Relaxed surfaces of Ni31Ge6Si6 (P321)

Miller indices refer to the conventional cell with roughly a = 6.7 Å, c = 12.2 Å. A slab's termination, or an adsorbate's site, needn't be the most stable one. Unless it was free, the lattice is the bulk crystal's, which may come from another functional.

A (0001) slab (6 Ge, 31 Ni and 6 Si atoms), relaxed in RPBE with the first 29 atoms held:
43
Lattice="6.8203 0 0 -3.4101 5.9065 0 0 0 25.2526" pbc="T T F"
Ni 0.755 2.559 5.804
Ni -1.572 3.973 5.804
Ni 0.817 5.281 5.804
Ni 3.41 1.969 6.446
Ni 0 0 6.873
Si -1.152 2.021 6.925
Si 2.236 3.898 6.925
Si -1.084 5.894 6.925
Ni 0 3.938 7.819
Ni 4.564 0.302 8.075
Ni 1.39 1.803 8.075
Ni 4.277 3.801 8.075
Ni -0.984 2.124 9.314
Ni 2.063 3.992 9.314
Ni -1.079 5.697 9.314
Ge 0 0 9.518
Ge 3.41 1.969 9.723
Ge 0 3.938 10.384
Ni 4.664 0.226 10.751
Ni 1.274 1.755 10.751
Ni 4.293 3.926 10.751
Ni 0 0 11.982
Ni -0.897 2.36 11.986
Ni 1.815 3.95 11.986
Ni -0.918 5.504 11.986
Ni 3.41 1.969 12.345
Si 4.631 0 13.163
Si 1.095 1.896 13.163
Si -2.316 4.011 13.163
Ni 0 3.938 14.008
Ni 2.513 0.432 14.307
Ni 5.189 1.96 14.307
Ni 2.528 3.514 14.307
Ni 0 0 14.369
Ni 0.933 1.977 15.611
Ni -2.164 4.11 15.611
Ni 1.231 5.726 15.611
Ge 3.41 1.969 16.03
Ge 0 3.938 16.665
Ni 2.316 0.089 16.815
Ni 5.586 1.961 16.815
Ni 2.329 3.857 16.815
Ge 0 0 16.875

A (0001) slab with C added as an adsorbate (1 C, 6 Ge, 31 Ni and 6 Si atoms), relaxed in RPBE with the first 31 atoms held:
44
Lattice="6.8203 0 0 -3.4101 5.9065 0 0 0 25.2526" pbc="T T F"
Ge 0 0 5.88
Ni 2.315 0.089 5.939
Ni 5.585 1.961 5.939
Ni 2.329 3.857 5.939
Ge 0 3.938 6.095
Ge 3.41 1.969 6.725
Ni 0.932 1.978 7.146
Ni -2.163 4.11 7.146
Ni 1.231 5.725 7.146
Ni 0 0 8.384
Ni 2.512 0.431 8.446
Ni 5.19 1.96 8.446
Ni 2.528 3.515 8.446
Ni 0 3.938 8.771
Si 4.631 0 9.589
Si 1.095 1.896 9.589
Si -2.316 4.011 9.589
Ni 3.41 1.969 10.408
Ni 0 0 10.77
Ni -0.897 2.36 10.767
Ni 1.815 3.95 10.767
Ni -0.918 5.504 10.767
Ni 4.664 0.226 12.002
Ni 1.274 1.755 12.002
Ni 4.293 3.926 12.002
Ge 0 3.938 12.369
Ge 3.41 1.969 13.029
Ge 0 0 13.235
Ni -0.984 2.124 13.439
Ni 2.063 3.992 13.439
Ni -1.079 5.697 13.439
Ni 4.519 0.301 14.601
Ni 1.357 1.794 14.617
Ni 4.323 3.817 14.834
Ni 0.018 3.931 14.864
Si -1.153 5.874 15.842
Ni 3.343 5.881 15.817
Si 5.604 1.979 15.857
Si 2.157 3.875 15.882
Ni 3.348 1.953 16.242
Ni 0.934 5.592 16.946
Ni 0.83 2.164 16.965
Ni -1.072 3.93 17.117
C 0.733 3.883 17.508

A (0001) slab with C added as an adsorbate (1 C, 6 Ge, 31 Ni and 6 Si atoms), relaxed in RPBE with the first 31 atoms held:
44
Lattice="6.8203 0 0 -3.4101 5.9065 0 0 0 25.2526" pbc="T T F"
Ge 0 0 5.88
Ni 2.315 0.089 5.939
Ni 5.585 1.961 5.939
Ni 2.329 3.857 5.939
Ge 0 3.938 6.095
Ge 3.41 1.969 6.725
Ni 0.932 1.978 7.146
Ni -2.163 4.11 7.146
Ni 1.231 5.725 7.146
Ni 0 0 8.384
Ni 2.512 0.431 8.446
Ni 5.19 1.96 8.446
Ni 2.528 3.515 8.446
Ni 0 3.938 8.771
Si 4.631 0 9.589
Si 1.095 1.896 9.589
Si -2.316 4.011 9.589
Ni 3.41 1.969 10.408
Ni 0 0 10.77
Ni -0.897 2.36 10.767
Ni 1.815 3.95 10.767
Ni -0.918 5.504 10.767
Ni 4.664 0.226 12.002
Ni 1.274 1.755 12.002
Ni 4.293 3.926 12.002
Ge 0 3.938 12.369
Ge 3.41 1.969 13.029
Ge 0 0 13.235
Ni -0.984 2.124 13.439
Ni 2.063 3.992 13.439
Ni -1.079 5.697 13.439
Ni 4.6 0.261 14.742
Ni 1.336 1.792 14.742
Ni 4.294 3.853 14.742
Ni 0 3.938 14.876
Si -1.132 2.03 15.79
Si 2.218 3.91 15.79
Si -1.086 5.872 15.789
Ni -3.41 5.906 16.036
Ni 3.41 1.969 16.297
Ni 0.74 2.615 17.094
Ni -1.517 3.958 17.093
Ni 0.776 5.241 17.094
C -0.001 3.939 18.035

A (0001) slab (6 Ge, 31 Ni and 6 Si atoms), relaxed in RPBE with the first 31 atoms held:
43
Lattice="6.8203 0 0 -3.4101 5.9065 0 0 0 25.2526" pbc="T T F"
Ge 0 0 5.88
Ni 2.315 0.089 5.939
Ni 5.585 1.961 5.939
Ni 2.329 3.857 5.939
Ge 0 3.938 6.095
Ge 3.41 1.969 6.725
Ni 0.932 1.978 7.146
Ni -2.163 4.11 7.146
Ni 1.231 5.725 7.146
Ni 0 0 8.384
Ni 2.512 0.431 8.446
Ni 5.19 1.96 8.446
Ni 2.528 3.515 8.446
Ni 0 3.938 8.771
Si 4.631 0 9.589
Si 1.095 1.896 9.589
Si -2.316 4.011 9.589
Ni 3.41 1.969 10.408
Ni 0 0 10.77
Ni -0.897 2.36 10.767
Ni 1.815 3.95 10.767
Ni -0.918 5.504 10.767
Ni 4.664 0.226 12.002
Ni 1.274 1.755 12.002
Ni 4.293 3.926 12.002
Ge 0 3.938 12.369
Ge 3.41 1.969 13.029
Ge 0 0 13.235
Ni -0.984 2.124 13.439
Ni 2.063 3.992 13.439
Ni -1.079 5.697 13.439
Ni 4.558 0.308 14.676
Ni 1.395 1.806 14.675
Ni 4.275 3.797 14.675
Ni 0 3.939 14.933
Si -1.158 2.022 15.833
Si 2.239 3.896 15.832
Si -1.083 5.899 15.832
Ni -0.001 0.002 15.868
Ni 3.409 1.97 16.326
Ni 0.753 2.555 16.945
Ni -1.579 3.978 16.945
Ni 0.82 5.284 16.945

A (0001) slab with O added as an adsorbate (6 Ge, 31 Ni, 1 O and 6 Si atoms), relaxed in RPBE with the first 31 atoms held:
44
Lattice="6.8203 0 0 -3.4101 5.9065 0 0 0 25.2526" pbc="T T F"
Ge 0 0 5.88
Ni 2.315 0.089 5.939
Ni 5.585 1.961 5.939
Ni 2.329 3.857 5.939
Ge 0 3.938 6.095
Ge 3.41 1.969 6.725
Ni 0.932 1.978 7.146
Ni -2.163 4.11 7.146
Ni 1.231 5.725 7.146
Ni 0 0 8.384
Ni 2.512 0.431 8.446
Ni 5.19 1.96 8.446
Ni 2.528 3.515 8.446
Ni 0 3.938 8.771
Si 4.631 0 9.589
Si 1.095 1.896 9.589
Si -2.316 4.011 9.589
Ni 3.41 1.969 10.408
Ni 0 0 10.77
Ni -0.897 2.36 10.767
Ni 1.815 3.95 10.767
Ni -0.918 5.504 10.767
Ni 4.664 0.226 12.002
Ni 1.274 1.755 12.002
Ni 4.293 3.926 12.002
Ge 0 3.938 12.369
Ge 3.41 1.969 13.029
Ge 0 0 13.235
Ni -0.984 2.124 13.439
Ni 2.063 3.992 13.439
Ni -1.079 5.697 13.439
Ni 4.624 0.254 14.761
Ni 1.318 1.775 14.761
Ni 4.288 3.878 14.761
Ni 0 3.938 14.882
Si -1.119 2.036 15.775
Si 2.206 3.919 15.775
Si -1.087 5.857 15.775
Ni 0 0 16.11
Ni 3.41 1.969 16.272
Ni 0.724 2.658 17.078
Ni -1.47 3.951 17.078
Ni 0.746 5.204 17.078
O 0 3.938 18.237

A (0001) slab with O added as an adsorbate (6 Ge, 31 Ni, 1 O and 6 Si atoms), relaxed in RPBE with the first 31 atoms held:
44
Lattice="6.8203 0 0 -3.4101 5.9065 0 0 0 25.2526" pbc="T T F"
Ge 0 0 5.88
Ni 2.315 0.089 5.939
Ni 5.585 1.961 5.939
Ni 2.329 3.857 5.939
Ge 0 3.938 6.095
Ge 3.41 1.969 6.725
Ni 0.932 1.978 7.146
Ni -2.163 4.11 7.146
Ni 1.231 5.725 7.146
Ni 0 0 8.384
Ni 2.512 0.431 8.446
Ni 5.19 1.96 8.446
Ni 2.528 3.515 8.446
Ni 0 3.938 8.771
Si 4.631 0 9.589
Si 1.095 1.896 9.589
Si -2.316 4.011 9.589
Ni 3.41 1.969 10.408
Ni 0 0 10.77
Ni -0.897 2.36 10.767
Ni 1.815 3.95 10.767
Ni -0.918 5.504 10.767
Ni 4.664 0.226 12.002
Ni 1.274 1.755 12.002
Ni 4.293 3.926 12.002
Ge 0 3.938 12.369
Ge 3.41 1.969 13.029
Ge 0 0 13.235
Ni -0.984 2.124 13.439
Ni 2.063 3.992 13.439
Ni -1.079 5.697 13.439
Ni 4.306 3.851 14.641
Ni 4.514 0.315 14.658
Ni 1.397 1.789 14.676
Ni -0.005 3.973 14.979
Ni -0.007 0.012 15.832
Si -1.126 2.008 15.808
Si 2.252 3.91 15.798
Si 2.327 0.022 15.969
Ni 3.438 2.038 16.223
Ni 0.822 2.486 16.919
Ni -1.69 3.842 16.987
Ni 1.078 5.406 16.976
O -0.767 5.435 17.616
